Relaxed surfaces of RuS4BiCu (P21)

Miller indices refer to the conventional cell with roughly a = 5.6 Å, b = 5.6 Å, c = 8.9 Å, beta = 108.3°. A slab's termination, or an adsorbate's site, needn't be the most stable one. Unless it was free, the lattice is the bulk crystal's, which may come from another functional.

A (001) slab (4 Bi, 4 Cu, 4 Ru and 16 S atoms), relaxed in r2SCAN+rVV10:
28
Lattice="5.6688 0 0 0 5.698 0 0 0 28.7439" pbc="T T F"
Bi 2.931 1.772 7.294
S 5.389 1.401 7.923
S 3.099 4.247 7.86
Cu 5.19 4.907 8.079
S 2.207 1.113 9.817
S 0.697 3.968 9.775
Ru 0.036 1.816 10.322
Ru 2.872 4.635 10.307
S 5.045 5.331 10.803
S 3.531 2.478 10.858
Cu 2.478 1.573 12.706
S 0.309 2.159 12.704
S 2.596 5.036 12.666
Bi 0.128 4.663 13.387
Bi 2.962 2.124 15.357
S 3.144 4.627 16.039
Cu 5.312 5.213 16.038
S 5.431 1.75 16.078
S 2.21 1.455 17.941
S 0.696 4.308 17.886
Ru 0.037 2.152 18.437
Ru 2.87 4.97 18.422
S 5.042 5.674 18.927
S 3.531 2.819 18.969
Cu 2.356 1.88 20.665
S 2.554 5.385 20.821
S 0.264 2.54 20.884
Bi 0.097 5.015 21.45
